Relaxed structures: In0.1875Ga0.8125As/Al0.875Ga0.125As0.1875P0.8125 on GaAs(001)

Each layer is strained to the substrate's lattice, and an alloy is one quasirandom cell.

Bulk Al0.875Ga0.125As0.1875P0.8125, strained in its (001) plane (14 Al, 3 As, 2 Ga and 13 P atoms), relaxed in r2SCAN+rVV10:
32
Lattice="7.9917 0 0 0 7.9917 0 0 0 10.682" pbc="T T T"
Al 7.948 0 0.633
Al 4.038 7.985 0.622
Al 4.007 4.002 0.665
Al 7.98 3.995 0.676
P 2.005 4.004 1.986
P 5.986 4.004 1.991
As 2.003 7.986 1.99
P 5.987 7.984 1.994
Al 2.043 2.042 3.336
Al 5.951 2.008 3.292
Al 5.991 5.983 3.328
Al 2.001 5.951 3.371
P 4.012 2.013 4.677
As 7.979 2.009 4.668
P 4.011 5.98 4.675
P 7.978 5.98 4.669
Al 4.005 3.998 6.02
Al 7.95 7.95 6.013
Al 4.037 7.991 5.977
Ga 7.983 4.034 6.051
P 2.005 4.003 7.357
P 5.988 4.004 7.355
As 2.005 7.986 7.357
P 5.986 7.984 7.356
Al 1.995 2.04 8.713
Ga 5.995 2.008 8.668
Al 2.001 5.953 8.724
Al 5.989 5.984 8.682
P 4.01 2.012 10.015
P 7.976 2.012 10.018
P 4.01 5.978 10.013
P 7.977 5.979 10.017

A superlattice of the two layers (22 Al, 29 As, 22 Ga, 4 In and 19 P atoms), relaxed in r2SCAN:
96
Lattice="7.9917 0 0 0 7.9917 0 0 0 33.4537" pbc="T T T"
Ga 4.005 3.999 0.698
Ga 3.995 7.988 0.686
Ga 7.98 4.038 0.774
In 0.004 7.948 0.769
As 2.032 4.006 2.155
As 5.957 4.006 2.172
As 2.127 7.986 2.236
As 5.867 7.985 2.233
Ga 2.057 2.017 3.6
Ga 5.935 2.012 3.604
Ga 2.068 5.978 3.615
Ga 5.924 5.983 3.621
As 0.001 1.998 4.904
As 0.001 5.996 4.906
As 3.995 2.009 5.119
As 3.995 5.984 5.139
In 0.001 0.001 6.542
In 0 3.996 6.541
Ga 3.995 0.004 6.564
Ga 3.996 3.992 6.557
As 2.087 0.002 8.088
As 5.905 0.002 8.088
As 2.101 3.995 8.066
As 5.891 3.995 8.066
Ga 2.053 2.011 9.488
Ga 5.939 2.012 9.49
Ga 2.053 5.981 9.486
Ga 5.938 5.98 9.488
As 0.001 2.086 10.816
As 0.001 5.907 10.816
As 3.995 1.995 10.983
As 3.995 5.998 10.983
In 7.99 0.002 12.346
Ga 0.005 3.995 12.331
Ga 3.997 0.001 12.411
Ga 3.992 3.996 12.394
As 1.983 3.996 13.799
As 6.009 3.995 13.779
As 2.071 0.003 13.889
As 5.92 0.003 13.893
Ga 5.985 2.033 15.249
Ga 5.989 5.962 15.242
Ga 2.007 2.018 15.261
Ga 2.003 5.977 15.254
As 4.003 2.028 16.687
As 7.985 2.011 16.668
As 4.003 5.965 16.666
As 7.985 5.983 16.665
Al 4.041 7.981 18.048
Al 7.947 0 18.064
Al 0.002 3.998 18.104
Al 3.995 4.008 18.116
P 2.001 4.007 19.438
P 5.993 4.006 19.42
As 2.005 7.983 19.422
P 5.986 7.983 19.427
Al 5.953 2.011 20.727
Al 2.043 2.039 20.775
Al 2.001 5.956 20.815
Al 5.993 5.982 20.766
P 4.013 2.013 22.113
As 7.979 2.009 22.105
P 4.013 5.979 22.114
P 7.977 5.982 22.11
Al 4.039 7.99 23.417
Al 4.005 3.997 23.46
Ga 7.982 4.035 23.492
Al 7.949 7.951 23.451
P 2.005 4.002 24.8
P 5.987 4.002 24.798
As 2.004 7.986 24.793
P 5.988 7.983 24.792
Ga 5.996 2.004 26.113
Al 5.991 5.987 26.122
Al 1.994 2.037 26.153
Al 2 5.955 26.164
P 4.011 5.986 27.449
P 4.009 2.003 27.452
P 7.977 2.008 27.464
P 7.976 5.98 27.462
Al 4.01 4.001 28.765
Al 7.976 3.993 28.803
Al 4.037 7.984 28.757
Al 7.947 7.99 28.767
P 2.021 4 30.085
P 5.97 4 30.109
As 2.001 7.983 30.13
P 5.987 7.982 30.132
Al 5.939 2.011 31.425
Al 2.054 2.057 31.453
Al 2.01 5.928 31.485
Al 5.98 5.972 31.458
P 4.003 2.005 32.815
As 7.985 2.097 32.761
P 7.985 5.889 32.755
P 4.002 5.985 32.809
